Relaxed structures from a DFT study of these cases:
- tetrakis(dimethylamido)hafnium adsorbed on a full inhibitor layer of hexamethyldisilazane (bound by SiMe3(NHSiMe3) → Si2C6H18N* + ½ H2; 2.0 per nm²) on bare W(110)
- the reaction [C6H17NSi2]H* + Hf(NMe2)4 → [C6H17NSi2]Hf(NMe2)3* + HNMe2 (Hf(NMe2)4 = tetrakis(dimethylamido)hafnium) at a full inhibitor layer of hexamethyldisilazane (bound by SiMe3(NHSiMe3) → Si2C6H18N* + ½ H2; 2.0 per nm²) on bare W(110)
- the reaction Hf(NMe2)4 → C8H23HfN4* + H* (by C-H scission; Hf(NMe2)4 = tetrakis(dimethylamido)hafnium) at a full inhibitor layer of hexamethyldisilazane (bound by SiMe3(NHSiMe3) → Si2C6H18N* + ½ H2; 2.0 per nm²) on bare W(110)
- the reaction Hf(NMe2)4 → Hf(NMe2)3* + NMe2* (Hf(NMe2)4 = tetrakis(dimethylamido)hafnium) at a full inhibitor layer of hexamethyldisilazane (bound by SiMe3(NHSiMe3) → Si2C6H18N* + ½ H2; 2.0 per nm²) on bare W(110)
- the reaction Hf(NMe2)4 → C8H23HfN4* + H* (by C-H scission; Hf(NMe2)4 = tetrakis(dimethylamido)hafnium) at a full inhibitor layer of hexamethyldisilazane (bound by SiMe3(NHSiMe3) → Si2C6H18N* + ½ H2; 2.0 per nm²), less one molecule per cell, on bare W(110)

They can include metastable forms and reference structures, such as a clean host or a free molecule. Learned potentials proposed many of the starting structures, and made any amorphous part.

A slab (C26H78HfN7Si6W84), relaxed in r2SCAN+rVV10 with the first 42 atoms held:
202
Lattice="12.9382 0 0 -5.9863 11.47 0 0 0 32.5" pbc="T T F"
W 3.862 0.273 6
W 11.586 0.819 6
W 6.373 1.365 6
W 1.159 1.912 6
W 8.883 2.458 6
W 3.669 3.004 6
W -1.545 3.55 6
W 6.179 4.096 6
W 0.965 4.643 6
W 8.69 5.189 6
W 3.476 5.735 6
W -1.738 6.281 6
W 5.986 6.827 6
W 0.772 7.374 6
W 8.497 7.92 6
W 3.283 8.466 6
W -1.931 9.012 6
W 5.793 9.558 6
W 0.579 10.104 6
W -4.635 10.651 6
W 3.09 11.197 6
W 0 0 8.235
W 7.724 0.546 8.235
W 2.51 1.092 8.235
W 10.235 1.639 8.235
W 5.021 2.185 8.235
W -0.193 2.731 8.235
W 7.531 3.277 8.235
W 2.317 3.823 8.235
W 10.042 4.37 8.235
W 4.828 4.916 8.235
W -0.386 5.462 8.235
W 7.338 6.008 8.235
W 2.124 6.554 8.235
W -3.09 7.101 8.235
W 4.635 7.647 8.235
W -0.579 8.193 8.235
W 7.145 8.739 8.235
W 1.931 9.285 8.235
W -3.283 9.832 8.235
W 4.441 10.378 8.235
W -0.772 10.924 8.235
W 8.88 2.44 10.443
W 3.457 5.735 10.447
W 0.774 7.371 10.441
W -4.634 10.648 10.439
W 3.87 0.283 10.486
W 11.591 0.804 10.488
W 6.393 1.366 10.467
W 1.175 1.919 10.486
W 3.662 3.006 10.49
W -1.558 3.539 10.476
W 6.177 4.083 10.458
W 0.957 4.638 10.461
W 8.695 5.191 10.498
W -1.738 6.283 10.489
W 5.988 6.826 10.474
W 8.496 7.914 10.485
W 3.296 8.486 10.477
W -1.941 9.002 10.473
W 5.799 9.552 10.482
W 0.584 10.114 10.48
W 3.104 11.21 10.501
W -0.163 2.786 12.637
W 7.561 3.257 12.623
W 10.066 4.36 12.648
W 4.836 4.924 12.587
W -0.393 5.482 12.626
W 2.104 6.569 12.554
W -0.584 8.201 12.624
W 7.17 8.73 12.632
W 1.916 9.275 12.603
W -3.274 9.798 12.617
W -0.791 10.967 12.626
W 6.956 11.449 12.601
W 7.691 0.528 12.735
W 2.533 1.123 12.707
W 10.22 1.623 12.739
W 5.005 2.213 12.737
W 7.369 6.018 12.653
W 4.656 7.625 12.653
W 2.296 3.853 12.765
W -3.129 7.048 12.803
W 4.404 10.298 12.786
C 11.983 1.347 14.067
C 6.042 3.751 14.079
C -1.71 9.643 14.279
H 1.837 0.274 14.449
H 5.572 4.796 14.389
H -0.435 2.362 14.452
H -0.93 8.807 14.53
H 6.693 0.352 14.556
H -2.144 4.531 14.817
H -1.21 10.537 14.751
Si 9.4 0.581 14.935
Si 3.628 2.27 14.92
H 5.476 7.794 14.929
H 12.016 0.862 15.048
H 3.436 4.593 15.017
H 3.829 7.095 14.954
H 6.402 3.474 15.075
N 2.727 3.856 15.088
H -1.837 6.949 15.072
N 4.245 10.42 15.077
C 2.291 0.953 15.24
N -2.824 7.203 15.197
H 5.242 10.615 15.212
C 7.534 0.403 15.307
H 9.312 3.681 15.322
H -0.208 5.292 15.263
H 7.192 6.362 15.279
H 7.559 8.704 15.335
H 1.036 6.538 15.379
C 4.606 7.575 15.576
Si -2.909 8.929 15.58
H 1.421 1.381 15.729
C 10.097 4.354 15.668
H 1.518 8.785 15.768
H 2.765 0.229 15.906
H 7.285 1.3 15.88
C 0.55 5.729 15.929
H -4.978 10.331 15.894
H 1.367 10.996 15.925
C -4.711 9.28 15.981
Si 9.424 5.968 16.279
C 7.568 6.053 16.263
H 4.95 6.832 16.296
Si 3.93 9.147 16.281
H 10.7 3.825 16.408
Si 1.714 4.376 16.457
H 7.14 5.074 16.489
H 5.128 1.138 16.567
C 4.569 2.077 16.567
H -0.081 2.639 16.556
C 9.818 1.296 16.658
C 2.131 8.867 16.674
H 10.878 1.494 16.832
H 5.277 2.887 16.759
H 0.039 6.161 16.797
H 9.259 2.204 16.876
H 7.187 6.766 16.996
H 8.057 8.974 17.022
H -0.957 8.949 17.142
C 0.655 3.053 17.247
H 2.072 7.905 17.193
C -1.982 9.333 17.173
H 1.702 9.619 17.335
H -1.911 10.42 17.288
H 9.492 0.542 17.382
H 3.861 2.042 17.405
H 3.494 5.843 17.416
H 5.877 9.901 17.645
H 1.218 2.233 17.696
C 2.848 5.047 17.791
C 4.86 9.559 17.856
C -2.93 6.206 18.047
H 0.098 3.548 18.051
H -1.854 6.384 18.114
H -2.466 8.944 18.069
H 3.487 4.271 18.221
H 7.587 3.757 18.253
H 0.214 11.026 18.253
H 4.939 8.658 18.472
H 4.369 10.328 18.455
H 7.272 0.913 18.638
H 9.792 5.286 18.599
H 2.246 5.469 18.602
H -3.442 7.021 18.562
H 5.935 4.063 18.823
C 6.798 0.02 19.051
C 6.99 4.118 19.109
H 7.245 5.18 19.25
H 1.609 10.774 19.317
H 2.228 2.985 19.795
H 9.31 3.071 19.912
H -1.355 10.205 20.037
H 2.878 1.366 20.1
N 5.985 0.357 20.195
N 7.247 3.333 20.293
C 2.717 2.35 20.548
C 8.63 3.427 20.704
H 3.419 4.952 20.792
C -0.666 10.669 20.758
H 8.919 4.463 20.938
N 3.972 2.912 20.989
H 0.053 9.896 21.07
Hf 5.844 2.136 21.158
H 2.005 2.233 21.379
C 3.816 4.247 21.536
H 8.812 2.824 21.596
H -1.25 10.948 21.642
H 4.785 4.645 21.868
H 3.141 4.263 22.405
H 7.853 0.489 22.554
N 6.315 1.809 23.115
C 7.403 0.916 23.457
H 8.2 1.433 24.014
H 4.845 3.004 24.016
H 7.061 0.077 24.082
C 5.67 2.344 24.292
H 5.258 1.546 24.929
H 6.37 2.923 24.914

A slab (C26H78HfN7Si6W84), relaxed in r2SCAN+rVV10 with the first 42 atoms held:
202
Lattice="12.9382 0 0 -5.9863 11.47 0 0 0 32.5" pbc="T T F"
W 3.862 0.273 6
W 11.586 0.819 6
W 6.373 1.365 6
W 1.159 1.912 6
W 8.883 2.458 6
W 3.669 3.004 6
W -1.545 3.55 6
W 6.179 4.096 6
W 0.965 4.643 6
W 8.69 5.189 6
W 3.476 5.735 6
W -1.738 6.281 6
W 5.986 6.827 6
W 0.772 7.374 6
W 8.497 7.92 6
W 3.283 8.466 6
W -1.931 9.012 6
W 5.793 9.558 6
W 0.579 10.104 6
W -4.635 10.651 6
W 3.09 11.197 6
W 0 0 8.235
W 7.724 0.546 8.235
W 2.51 1.092 8.235
W 10.235 1.639 8.235
W 5.021 2.185 8.235
W -0.193 2.731 8.235
W 7.531 3.277 8.235
W 2.317 3.823 8.235
W 10.042 4.37 8.235
W 4.828 4.916 8.235
W -0.386 5.462 8.235
W 7.338 6.008 8.235
W 2.124 6.554 8.235
W -3.09 7.101 8.235
W 4.635 7.647 8.235
W -0.579 8.193 8.235
W 7.145 8.739 8.235
W 1.931 9.285 8.235
W -3.283 9.832 8.235
W 4.441 10.378 8.235
W -0.772 10.924 8.235
W 0.777 7.362 10.441
W -4.647 10.641 10.44
W 3.857 0.275 10.467
W 11.582 0.807 10.493
W 6.37 1.364 10.467
W 1.166 1.915 10.482
W 8.863 2.452 10.469
W 3.664 3.017 10.475
W -1.563 3.539 10.484
W 6.182 4.092 10.459
W 0.961 4.634 10.475
W 8.703 5.198 10.488
W 3.463 5.735 10.457
W -1.733 6.282 10.492
W 5.986 6.832 10.469
W 8.502 7.925 10.483
W 3.296 8.485 10.479
W -1.943 8.999 10.473
W 5.795 9.561 10.486
W 0.585 10.106 10.472
W 3.098 11.213 10.503
W 2.543 1.125 12.606
W -0.151 2.78 12.648
W 7.527 3.295 12.604
W 10.042 4.371 12.647
W 4.884 4.912 12.59
W -0.391 5.472 12.646
W 7.371 6.052 12.629
W 2.112 6.555 12.563
W -0.583 8.196 12.622
W 7.166 8.746 12.631
W 1.917 9.271 12.599
W -3.282 9.836 12.641
W -0.789 10.978 12.608
W -5.952 11.451 12.636
W 7.697 0.524 12.732
W 10.236 1.607 12.745
W 4.994 2.194 12.66
W 4.662 7.612 12.652
W 2.327 3.818 12.761
W -3.126 7.076 12.804
W 4.411 10.296 12.793
C 11.974 1.368 14.088
C -1.666 9.644 14.267
C 5.559 3.459 14.411
H -0.503 2.384 14.486
H 5.411 4.608 14.512
H -0.881 8.795 14.499
H 6.703 0.356 14.555
H -1.133 10.531 14.712
H 6.596 3.388 14.829
Si 9.405 0.574 14.937
H -2.292 4.5 14.878
H 3.844 7.158 14.855
H 12.063 0.83 15.037
H 3.199 4.944 15.048
H -0.267 4.962 15.109
H -1.872 6.944 15.082
H 5.523 7.688 15.147
N 4.23 10.401 15.088
H 7.08 6.144 15.246
N -2.846 7.252 15.2
C 7.534 0.414 15.32
H 5.223 10.591 15.262
H 3.173 0.814 15.354
N 2.872 4.021 15.362
H 7.651 9.139 15.444
H 9.163 3.73 15.476
H 0.763 6.353 15.509
C 4.546 7.543 15.623
Si -2.796 8.975 15.632
H 1.459 8.809 15.681
Si 4.301 3.037 15.756
C 9.975 4.4 15.758
H 7.287 1.319 15.883
C 0.312 5.443 15.912
H 1.358 11.013 15.943
H -4.577 10.665 15.961
H 4.753 0.686 16.133
C 3.827 1.268 16.102
H 0.858 1.928 16.1
C -4.511 9.58 16.075
Si 9.347 6.06 16.291
C 7.501 6.156 16.259
Si 3.861 9.128 16.281
H 4.66 6.749 16.366
H 10.583 3.909 16.52
C 9.873 1.309 16.633
Si 1.588 4.252 16.561
C 2.047 8.846 16.607
H 10.921 1.598 16.72
H -0.377 5.724 16.716
H 7.106 5.287 16.791
H 7.127 7.051 16.762
H 9.255 2.165 16.893
C 0.841 2.59 16.968
H 3.358 1.195 17.089
H 1.962 7.861 17.077
H -0.781 8.782 17.101
H -4.705 9.329 17.126
C -1.77 9.241 17.186
H -0.199 2.716 17.283
H 1.601 9.567 17.293
H -1.625 10.317 17.31
H 9.674 0.534 17.377
H 6.142 3.259 17.393
C 5.099 3.595 17.375
H 5.111 4.681 17.485
H 5.777 9.837 17.707
H 1.37 2.094 17.785
H 2.832 5.925 17.949
C 4.744 9.526 17.887
C 2.231 5.033 18.147
C -3.089 6.343 18.077
H -2.244 8.871 18.094
H -2.013 6.46 18.218
H 4.615 3.177 18.262
H 0.101 11.077 18.27
H 7.763 0.178 18.408
H 6.424 1.322 18.531
H -3.586 7.209 18.52
H 4.777 8.625 18.507
H 4.259 10.308 18.473
H 2.839 4.355 18.746
H 9.535 5.467 18.651
C 6.744 0.308 18.804
H 8.621 3.355 18.835
H 1.379 5.344 18.759
H 6.888 5.056 19.284
H 3.68 0.653 19.6
H 2.634 2.086 19.563
C 8.594 3.114 19.912
H 8.88 2.062 20.014
N 6.691 0.113 20.239
C 3.195 1.408 20.224
H 0.463 9.488 20.163
C 6.888 4.738 20.338
H 2.142 10.032 20.297
H 9.373 3.72 20.4
N 7.285 3.356 20.48
C 1.111 10.252 20.619
H 5.878 4.895 20.726
H 2.453 0.897 20.857
H 7.568 5.415 20.879
N 4.173 2.122 21.008
Hf 6.176 1.809 21.219
H 3.08 3.931 21.226
H 1.066 10.135 21.703
C 3.567 3.151 21.83
H 2.805 2.735 22.507
H 4.322 3.642 22.457
N 6.583 1.584 23.198
H 8.447 2.543 23.201
H 4.749 0.621 23.561
C 7.759 2.058 23.896
C 5.643 0.949 24.1
H 8.299 1.235 24.387
H 6.08 0.066 24.59
H 7.502 2.788 24.678
H 5.318 1.635 24.897

A slab (C26H78HfN7Si6W84), relaxed in r2SCAN+rVV10 with the first 42 atoms held:
202
Lattice="12.9382 0 0 -5.9863 11.47 0 0 0 32.5" pbc="T T F"
W 3.862 0.273 6
W 11.586 0.819 6
W 6.373 1.365 6
W 1.159 1.912 6
W 8.883 2.458 6
W 3.669 3.004 6
W -1.545 3.55 6
W 6.179 4.096 6
W 0.965 4.643 6
W 8.69 5.189 6
W 3.476 5.735 6
W -1.738 6.281 6
W 5.986 6.827 6
W 0.772 7.374 6
W 8.497 7.92 6
W 3.283 8.466 6
W -1.931 9.012 6
W 5.793 9.558 6
W 0.579 10.104 6
W -4.635 10.651 6
W 3.09 11.197 6
W 0 0 8.235
W 7.724 0.546 8.235
W 2.51 1.092 8.235
W 10.235 1.639 8.235
W 5.021 2.185 8.235
W -0.193 2.731 8.235
W 7.531 3.277 8.235
W 2.317 3.823 8.235
W 10.042 4.37 8.235
W 4.828 4.916 8.235
W -0.386 5.462 8.235
W 7.338 6.008 8.235
W 2.124 6.554 8.235
W -3.09 7.101 8.235
W 4.635 7.647 8.235
W -0.579 8.193 8.235
W 7.145 8.739 8.235
W 1.931 9.285 8.235
W -3.283 9.832 8.235
W 4.441 10.378 8.235
W -0.772 10.924 8.235
W 0.777 7.359 10.444
W -4.645 10.638 10.439
W 3.857 0.272 10.463
W 11.583 0.808 10.491
W 6.371 1.36 10.467
W 1.168 1.916 10.478
W 8.86 2.451 10.461
W 3.666 3.018 10.474
W -1.559 3.546 10.479
W 6.181 4.094 10.46
W 0.961 4.637 10.478
W 8.702 5.198 10.481
W 3.459 5.733 10.461
W -1.733 6.285 10.496
W 5.985 6.834 10.47
W 8.503 7.923 10.49
W 3.295 8.486 10.479
W -1.943 8.998 10.477
W 5.797 9.563 10.485
W 0.584 10.104 10.47
W 3.099 11.211 10.509
W 2.547 1.127 12.599
W 4.993 2.189 12.648
W -0.148 2.788 12.647
W 7.54 3.289 12.598
W 10.036 4.381 12.616
W 4.881 4.924 12.603
W 7.365 6.055 12.63
W 2.125 6.558 12.57
W 4.659 7.623 12.636
W -0.595 8.191 12.617
W 7.155 8.747 12.643
W 1.925 9.27 12.605
W -3.287 9.83 12.641
W -0.784 10.973 12.609
W -5.947 11.448 12.631
W 7.703 0.518 12.731
W 10.242 1.633 12.719
W -0.405 5.474 12.675
W 2.324 3.815 12.771
W -3.14 7.068 12.817
W 4.412 10.299 12.815
C 11.989 1.362 14.069
C -1.65 9.614 14.264
C 5.537 3.437 14.397
H -0.487 2.381 14.469
H 5.418 4.587 14.515
H -0.876 8.757 14.496
H 6.75 0.287 14.63
H -1.087 10.514 14.664
H 6.55 3.33 14.839
Si 9.422 0.672 14.924
H 12.056 0.856 15.036
H 3.216 4.958 14.98
H -0.403 5.03 15.148
H 0.848 6.299 15.127
N 4.27 10.516 15.114
H 3.141 0.8 15.243
H 8.275 4.556 15.235
H -2.048 6.888 15.241
N 2.841 4.043 15.278
H 7.12 5.897 15.321
H 4.551 7.12 15.264
H 5.268 10.703 15.253
C 7.575 0.459 15.374
N -2.967 7.319 15.389
H 1.602 8.87 15.464
H -4.396 10.875 15.582
Si 4.24 3.021 15.703
Si -2.726 9.047 15.709
H 7.749 9.327 15.729
C 0.346 5.56 15.764
H 5.986 7.996 15.77
H 7.292 1.384 15.886
C 7.832 5.296 15.906
C 3.755 1.254 16.023
H 4.683 0.675 16.085
C 4.96 7.761 16.059
C -4.342 9.913 16.091
H 1.477 11.093 16.063
H 0.738 2.041 16.195
H 9.479 2.744 16.242
Si 3.922 9.279 16.347
C 9.88 1.743 16.425
C 2.122 8.792 16.427
Si 1.577 4.364 16.487
H -0.182 6.109 16.547
H 10.953 1.841 16.591
Si 9.142 6.358 16.65
H 7.267 4.779 16.685
H 2.058 7.746 16.734
H -2.015 4.619 16.835
H 3.243 1.165 16.985
C 0.826 2.743 17.025
H 4.995 7.16 16.976
H -0.645 8.702 17.017
C -1.596 9.209 17.205
H 1.578 9.38 17.17
H -4.442 10.071 17.17
H 9.418 1.363 17.342
C 4.995 3.543 17.343
H -0.169 2.912 17.445
H 5.98 3.072 17.429
H 5.142 4.622 17.424
H -1.377 10.263 17.394
C -2.55 5.273 17.525
H 7.433 7.932 17.615
H 1.432 2.274 17.804
H 2.972 6.015 17.764
C 2.269 5.218 18.016
C 8.297 7.378 17.979
C 4.448 9.991 17.998
H 5.496 10.308 17.979
H -1.819 5.856 18.091
H -2.024 8.795 18.121
H 4.411 3.209 18.206
H 9.855 4.632 18.234
H 3.848 10.853 18.293
H -3.994 8.068 18.521
H 7.716 0.531 18.6
H 6.015 1.011 18.614
H 1.443 5.674 18.572
H 2.782 4.532 18.692
H 7.926 6.645 18.704
H 0.452 10.767 18.667
H 4.348 9.234 18.782
H 7.481 4.234 18.899
C 6.733 0.29 19.036
H 2.494 0.55 19.041
H -2.082 11.109 19.607
H 5.412 5.339 19.722
H 8.126 2.849 19.798
C 3.087 0.288 19.932
C 7.599 3.801 19.905
H 1.942 2.723 20.194
N 6.742 0.346 20.483
H 8.252 4.484 20.473
N 3.599 1.459 20.609
N 6.323 3.616 20.559
H -3.559 11.166 20.586
C 5.618 4.871 20.697
H 2.69 11.009 20.747
H 1.379 9.821 20.78
C 2.529 2.333 21.04
C 1.65 10.848 21.07
Hf 5.541 1.824 21.157
H 4.655 4.729 21.2
H 6.194 5.595 21.293
H 2.922 3.195 21.589
H 1.825 1.815 21.709
H 1.618 10.916 22.158
N 5.575 1.852 23.188
H 3.99 0.483 23.36
H 7.118 3.26 23.387
C 4.656 1.073 23.995
C 6.448 2.665 24.011
H 4.031 1.717 24.632
H 5.875 3.355 24.649
H 5.19 0.379 24.66
H 7.065 2.046 24.678

A slab (C18H54N3Si6W84), relaxed in r2SCAN+rVV10 with the first 42 atoms held:
165
Lattice="12.9382 0 0 -5.9863 11.47 0 0 0 27.5" pbc="T T F"
W 3.862 0.273 6
W 11.586 0.819 6
W 6.373 1.365 6
W 1.159 1.912 6
W 8.883 2.458 6
W 3.669 3.004 6
W -1.545 3.55 6
W 6.179 4.096 6
W 0.965 4.643 6
W 8.69 5.189 6
W 3.476 5.735 6
W -1.738 6.281 6
W 5.986 6.827 6
W 0.772 7.374 6
W 8.497 7.92 6
W 3.283 8.466 6
W -1.931 9.012 6
W 5.793 9.558 6
W 0.579 10.104 6
W -4.635 10.651 6
W 3.09 11.197 6
W 0 0 8.235
W 7.724 0.546 8.235
W 2.51 1.092 8.235
W 10.235 1.639 8.235
W 5.021 2.185 8.235
W -0.193 2.731 8.235
W 7.531 3.277 8.235
W 2.317 3.823 8.235
W 10.042 4.37 8.235
W 4.828 4.916 8.235
W -0.386 5.462 8.235
W 7.338 6.008 8.235
W 2.124 6.554 8.235
W -3.09 7.101 8.235
W 4.635 7.647 8.235
W -0.579 8.193 8.235
W 7.145 8.739 8.235
W 1.931 9.285 8.235
W -3.283 9.832 8.235
W 4.441 10.378 8.235
W -0.772 10.924 8.235
W 0.777 7.359 10.445
W -4.645 10.637 10.44
W 3.857 0.272 10.465
W 11.584 0.808 10.49
W 6.371 1.36 10.468
W 1.169 1.915 10.477
W 8.86 2.451 10.462
W 3.666 3.018 10.474
W -1.558 3.546 10.477
W 6.18 4.093 10.46
W 0.961 4.637 10.477
W 8.703 5.199 10.479
W 3.46 5.733 10.462
W -1.733 6.286 10.494
W 5.985 6.832 10.47
W 8.502 7.922 10.49
W 3.295 8.486 10.479
W -1.943 8.999 10.477
W 5.797 9.562 10.485
W 0.585 10.104 10.472
W 3.099 11.211 10.509
W 2.548 1.128 12.599
W -0.147 2.786 12.646
W 7.544 3.29 12.594
W 10.039 4.383 12.615
W 4.88 4.921 12.606
W 7.363 6.051 12.63
W 2.124 6.557 12.569
W 4.66 7.622 12.636
W -0.596 8.193 12.616
W 7.155 8.744 12.644
W 1.925 9.271 12.605
W -3.286 9.828 12.643
W -0.784 10.974 12.613
W -5.946 11.446 12.63
W 7.704 0.519 12.733
W 10.245 1.633 12.718
W 4.993 2.19 12.654
W -0.404 5.473 12.676
W 2.322 3.815 12.766
W -3.139 7.067 12.811
W 4.413 10.3 12.812
C 11.99 1.361 14.07
C -1.652 9.611 14.27
C 5.513 3.433 14.42
H -0.48 2.38 14.468
H 5.412 4.585 14.525
H -0.874 8.755 14.496
H 6.75 0.284 14.623
H -1.087 10.511 14.667
Si 9.428 0.673 14.92
H 6.529 3.315 14.851
H 12.059 0.854 15.036
H 3.201 4.965 14.989
H -0.424 5.021 15.126
H 0.821 6.299 15.104
N 4.267 10.513 15.107
H 8.286 4.538 15.226
H -2.049 6.879 15.234
H 3.117 0.832 15.254
N 2.828 4.054 15.299
H 4.547 7.118 15.262
H 5.264 10.695 15.253
C 7.578 0.468 15.363
H 7.107 5.854 15.355
N -2.965 7.313 15.397
H 1.597 8.877 15.412
H -4.389 10.865 15.593
Si 4.224 3.035 15.736
C 0.319 5.561 15.741
Si -2.717 9.039 15.721
H 7.762 9.313 15.729
H 5.976 8.005 15.766
H 7.296 1.399 15.861
C 7.845 5.263 15.917
C 3.73 1.268 16.046
H 4.652 0.681 16.103
C 4.951 7.764 16.056
C -4.334 9.902 16.1
H 1.48 11.111 16.064
H 0.74 2.042 16.219
H 9.505 2.737 16.249
Si 3.902 9.276 16.335
C 9.88 1.728 16.433
C 2.102 8.787 16.382
Si 1.551 4.379 16.488
H -0.217 6.112 16.517
H 10.951 1.801 16.618
Si 9.149 6.341 16.649
H 7.313 4.726 16.705
H 2.034 7.736 16.669
H -2.021 4.593 16.83
H 3.209 1.169 17.002
C 0.8 2.762 17.037
H 4.99 7.167 16.974
H -0.651 8.639 17.024
H 1.544 9.362 17.124
C -1.583 9.177 17.218
H -4.444 10.055 17.178
H 9.393 1.352 17.338
H -0.208 2.932 17.424
C 4.967 3.558 17.388
H -1.325 10.219 17.429
H 5.928 3.048 17.509
H 5.148 4.633 17.46
C -2.545 5.253 17.523
H 7.434 7.911 17.609
H 1.385 2.312 17.844
H 2.934 6.039 17.765
C 2.215 5.256 18.014
C 8.294 7.353 17.977
C 4.398 9.989 17.995
H 5.437 10.333 17.984
H -1.804 5.825 18.086
H -2.025 8.759 18.125
H 4.341 3.259 18.231
H 9.855 4.617 18.232
H 3.774 10.833 18.293
H 1.381 5.735 18.537
H -4.002 8.037 18.53
H 2.699 4.58 18.719
H 7.915 6.615 18.692
H 4.315 9.223 18.771

A slab (C18H54N3Si6W84), relaxed in r2SCAN+rVV10 with the first 42 atoms held:
165
Lattice="12.9382 0 0 -5.9863 11.47 0 0 0 27.5" pbc="T T F"
W 3.862 0.273 6
W 11.586 0.819 6
W 6.373 1.365 6
W 1.159 1.912 6
W 8.883 2.458 6
W 3.669 3.004 6
W -1.545 3.55 6
W 6.179 4.096 6
W 0.965 4.643 6
W 8.69 5.189 6
W 3.476 5.735 6
W -1.738 6.281 6
W 5.986 6.827 6
W 0.772 7.374 6
W 8.497 7.92 6
W 3.283 8.466 6
W -1.931 9.012 6
W 5.793 9.558 6
W 0.579 10.104 6
W -4.635 10.651 6
W 3.09 11.197 6
W 0 0 8.235
W 7.724 0.546 8.235
W 2.51 1.092 8.235
W 10.235 1.639 8.235
W 5.021 2.185 8.235
W -0.193 2.731 8.235
W 7.531 3.277 8.235
W 2.317 3.823 8.235
W 10.042 4.37 8.235
W 4.828 4.916 8.235
W -0.386 5.462 8.235
W 7.338 6.008 8.235
W 2.124 6.554 8.235
W -3.09 7.101 8.235
W 4.635 7.647 8.235
W -0.579 8.193 8.235
W 7.145 8.739 8.235
W 1.931 9.285 8.235
W -3.283 9.832 8.235
W 4.441 10.378 8.235
W -0.772 10.924 8.235
W 0.776 7.36 10.443
W -4.643 10.638 10.437
W 3.861 0.274 10.47
W 11.583 0.806 10.489
W 6.372 1.361 10.475
W 1.169 1.916 10.478
W 8.864 2.456 10.465
W 3.668 3.016 10.476
W -1.56 3.543 10.48
W 6.182 4.093 10.462
W 0.961 4.635 10.476
W 8.703 5.201 10.483
W 3.459 5.732 10.456
W -1.733 6.282 10.493
W 5.983 6.833 10.468
W 8.501 7.923 10.485
W 3.294 8.487 10.478
W -1.944 8.998 10.476
W 5.795 9.562 10.482
W 0.582 10.104 10.474
W 3.095 11.215 10.51
W 2.555 1.125 12.603
W -0.143 2.781 12.643
W 7.542 3.301 12.6
W 10.038 4.377 12.627
W 4.878 4.918 12.596
W 7.362 6.053 12.628
W 2.115 6.557 12.559
W 4.659 7.621 12.631
W -0.599 8.187 12.612
W 7.157 8.743 12.636
W 1.91 9.281 12.608
W -3.28 9.83 12.638
W -0.773 10.976 12.63
W -5.944 11.439 12.62
W 7.7 0.523 12.706
W 10.253 1.616 12.74
W 5 2.197 12.672
W -0.401 5.471 12.667
W 2.323 3.818 12.769
W -3.138 7.067 12.822
W 4.401 10.306 12.812
C 12.034 1.341 14.07
C -1.663 9.612 14.262
C 5.506 3.476 14.438
H -0.439 2.351 14.482
H 5.36 4.624 14.533
H -0.905 8.741 14.491
H -1.091 10.494 14.687
H 6.899 0.473 14.843
H 6.527 3.406 14.877
Si 9.557 0.67 14.999
H 12.13 0.789 15.008
H 3.148 4.942 14.998
H -0.504 4.81 15.107
N 4.195 10.402 15.068
H 9.488 4.035 15.162
H 0.578 6.219 15.211
H 6.924 6.311 15.229
H -1.974 6.88 15.178
H 5.179 7.646 15.193
H 1.231 9.431 15.222
H 3.095 0.817 15.292
N 2.788 4.028 15.306
H 3.57 6.941 15.266
N -2.924 7.262 15.254
H 5.19 10.452 15.307
H 7.68 9.284 15.43
C 7.731 0.715 15.541
Si 4.21 3.037 15.739
Si -2.783 8.995 15.657
H 7.575 1.754 15.847
C 0.153 5.382 15.782
C 4.287 7.545 15.828
H 4.691 0.686 16.023
C 3.757 1.255 16.044
H -4.482 10.771 15.95
C -4.473 9.687 16.075
C 9.636 4.444 16.17
H 1.402 8.009 16.241
C 1.679 9.062 16.154
Si 3.537 9.2 16.207
H 0.787 1.937 16.317
C 7.305 6.404 16.253
H 7.572 0.077 16.413
H 10.863 2.296 16.427
Si 9.134 6.207 16.394
Si 1.505 4.316 16.502
H 10.677 4.296 16.454
C 10.351 1.357 16.603
H -0.457 5.801 16.591
H 6.969 7.368 16.636
H 4.591 6.991 16.719
H 9.027 3.835 16.845
H 6.833 5.624 16.856
H 11.089 0.654 16.997
H 3.312 1.132 17.035
H 1.212 9.598 16.982
C 0.877 2.673 17.119
H -4.702 9.457 17.123
H -0.899 8.517 17.218
C -1.73 9.226 17.203
H -1.296 10.229 17.202
H 9.601 1.517 17.383
C 4.94 3.579 17.391
H 5.945 3.154 17.484
H 5.027 4.663 17.477
H -0.108 2.796 17.577
H 2.548 6.259 17.674
H 1.539 2.263 17.885
C 4.05 9.687 17.942
C 2.112 5.305 17.979
H 5.136 9.782 18.037
H -2.292 9.111 18.129
H 4.358 3.217 18.242
C -3.373 6.596 18.181
H 3.602 10.626 18.271
H -2.298 6.596 18.378
H -3.781 7.544 18.534
H 2.843 4.783 18.595
H 1.249 5.533 18.613
H 3.729 8.903 18.634
H 9.122 5.806 18.794
